Relaxed crystal structures

ZrBeC (P63/mmc), relaxed in r2SCAN:
{"group": "P6_3/mmc", "cell": {"a": 3.186, "c": 7.08}, "sites": [["Zr", "2a", 0, 0, 0], ["Be", "2c", "1/3", "2/3", 0.25], ["C", "2d", "1/3", "2/3", 0.75]]}

Zr3B4S (P-6m2), relaxed in r2SCAN:
{"group": "P-6m2", "cell": {"a": 3.235, "c": 10.622}, "sites": [["Zr", "1a", 0, 0, 0], ["Zr", "2g", 0, 0, 0.3258], ["B", "2h", "1/3", "2/3", 0.165], ["B", "2i", "2/3", "1/3", 0.1657], ["S", "1d", "1/3", "2/3", 0.5]]}

Zr4B6S (P-6m2), relaxed in r2SCAN:
{"group": "P-6m2", "cell": {"a": 3.216, "c": 14.174}, "sites": [["Zr", "2g", 0, 0, 0.1246], ["Zr", "2g", 0, 0, 0.3689], ["B", "1c", "1/3", "2/3", 0], ["B", "1e", "2/3", "1/3", 0], ["B", "2h", "1/3", "2/3", 0.2483], ["B", "2i", "2/3", "1/3", 0.2486], ["S", "1d", "1/3", "2/3", 0.5]]}

Zr4B6Se (P-6m2), relaxed in r2SCAN:
{"group": "P-6m2", "cell": {"a": 3.235, "c": 14.389}, "sites": [["Zr", "2g", 0, 0, 0.1225], ["Zr", "2g", 0, 0, 0.3618], ["B", "1c", "1/3", "2/3", 0], ["B", "1e", "2/3", "1/3", 0], ["B", "2h", "1/3", "2/3", 0.2439], ["B", "2i", "2/3", "1/3", 0.2441], ["Se", "1d", "1/3", "2/3", 0.5]]}

Zr3B4C (R-3m), relaxed in PBEsol:
{"group": "R-3m", "cell": {"a": 3.195, "c": 29.169}, "sites": [["Zr", "3a", 0, 0, 0], ["Zr", "6c", 0, 0, 0.1213], ["B", "6c", 0, 0, 0.3923], ["B", "6c", 0, 0, 0.2732], ["C", "3b", 0, 0, 0.5]]}

ZrC (Fm-3m), relaxed in PBEsol:
{"group": "Fm-3m", "cell": {"a": 4.669}, "sites": [["Zr", "4a", 0, 0, 0], ["C", "4b", 0.5, 0.5, 0.5]]}

Zr8B12SeS (P-6m2), relaxed in r2SCAN:
{"group": "P-6m2", "cell": {"a": 3.225, "c": 28.574}, "sites": [["Zr", "2g", 0, 0, 0.065], ["Zr", "2g", 0, 0, 0.1861], ["Zr", "2g", 0, 0, 0.3094], ["Zr", "2g", 0, 0, 0.4303], ["B", "2h", "1/3", "2/3", 0.1247], ["B", "2i", "2/3", "1/3", 0.1245], ["B", "2h", "1/3", "2/3", 0.2477], ["B", "2i", "2/3", "1/3", 0.2477], ["B", "2h", "1/3", "2/3", 0.3707], ["B", "2i", "2/3", "1/3", 0.3709], ["S", "1c", "1/3", "2/3", 0], ["Se", "1d", "1/3", "2/3", 0.5]]}

Zr4B6S (P63/mmc), relaxed in PBEsol:
{"group": "P6_3/mmc", "cell": {"a": 3.196, "c": 28.05}, "sites": [["Zr", "4e", 0, 0, 0.0621], ["Zr", "4e", 0, 0, 0.1846], ["B", "4f", "1/3", "2/3", 0], ["B", "4f", "1/3", "2/3", 0.1241], ["B", "4f", "1/3", "2/3", 0.6242], ["S", "2c", "1/3", "2/3", 0.25]]}

Zr7B10S2 (P-3m1), relaxed in r2SCAN:
{"group": "P-3m1", "cell": {"a": 3.224, "c": 24.804}, "sites": [["Zr", "1a", 0, 0, 0], ["Zr", "2c", 0, 0, 0.1398], ["Zr", "2c", 0, 0, 0.2895], ["Zr", "2c", 0, 0, 0.4289], ["B", "2d", "1/3", "2/3", 0.0709], ["B", "2d", "1/3", "2/3", 0.929], ["B", "2d", "1/3", "2/3", 0.3582], ["B", "2d", "1/3", "2/3", 0.6419], ["B", "2d", "1/3", "2/3", 0.4999], ["S", "2d", "1/3", "2/3", 0.2146]]}

Zr3B4S (P63/mmc), relaxed in r2SCAN:
{"group": "P6_3/mmc", "cell": {"a": 3.235, "c": 21.244}, "sites": [["Zr", "2a", 0, 0, 0], ["Zr", "4e", 0, 0, 0.1629], ["B", "4f", "1/3", "2/3", 0.0825], ["B", "4f", "1/3", "2/3", 0.5828], ["S", "2c", "1/3", "2/3", 0.25]]}

Zr3B4S (R-3m), relaxed in r2SCAN:
{"group": "R-3m", "cell": {"a": 3.236, "c": 31.961}, "sites": [["Zr", "3a", 0, 0, 0], ["Zr", "6c", 0, 0, 0.1078], ["B", "6c", 0, 0, 0.3882], ["B", "6c", 0, 0, 0.2785], ["S", "3b", 0, 0, 0.5]]}
